Relaxed crystal structures

V2B (I4/mcm), relaxed in PBE:
{"group": "I4/mcm", "cell": {"a": 5.341, "c": 4.429}, "sites": [["B", "4a", 0, 0, 0.25], ["V", "8h", 0.1649, 0.6649, 0]]}

Ti2Si (I4/mcm), relaxed in PBE:
{"group": "I4/mcm", "cell": {"a": 6.152, "c": 4.945}, "sites": [["Si", "4a", 0, 0, 0.25], ["Ti", "8h", 0.1538, 0.6538, 0]]}

V2Si (I4/mcm), relaxed in PBE:
{"group": "I4/mcm", "cell": {"a": 5.738, "c": 4.852}, "sites": [["Si", "4a", 0, 0, 0.25], ["V", "8h", 0.1555, 0.6555, 0]]}

Ti2B (I4/mcm), relaxed in PBE:
{"group": "I4/mcm", "cell": {"a": 5.651, "c": 4.771}, "sites": [["B", "4a", 0, 0, 0.25], ["Ti", "8h", 0.1662, 0.6662, 0]]}

Ta2Be (I4/mcm), relaxed in PBE:
{"group": "I4/mcm", "cell": {"a": 6.032, "c": 4.913}, "sites": [["Be", "4a", 0, 0, 0.25], ["Ta", "8h", 0.1607, 0.6607, 0]]}

NiAl2 (I4/mcm), relaxed in PBE:
{"group": "I4/mcm", "cell": {"a": 5.857, "c": 4.905}, "sites": [["Ni", "4a", 0, 0, 0.25], ["Al", "8h", 0.1705, 0.6705, 0]]}

Zr2Si (I4/mcm), relaxed in PBE:
{"group": "I4/mcm", "cell": {"a": 6.621, "c": 5.319}, "sites": [["Si", "4a", 0, 0, 0.25], ["Zr", "8h", 0.1583, 0.6583, 0]]}

Ta2B (I4/m), no spin, relaxed in PBE:
{"group": "I4/m", "cell": {"a": 5.803, "c": 4.895}, "sites": [["Ta", "8h", 0.1596, 0.3253, 0], ["B", "4e", 0, 0, 0.2955]]}

V2B (I4/m), no spin, relaxed in PBE:
{"group": "I4/m", "cell": {"a": 5.319, "c": 4.473}, "sites": [["V", "8h", 0.1575, 0.3275, 0], ["B", "4e", 0, 0, 0.2901]]}

Mo2B (I4/m), no spin, relaxed in PBE:
{"group": "I4/m", "cell": {"a": 5.56, "c": 4.758}, "sites": [["Mo", "8h", 0.1626, 0.3219, 0], ["B", "4e", 0, 0, 0.2896]]}
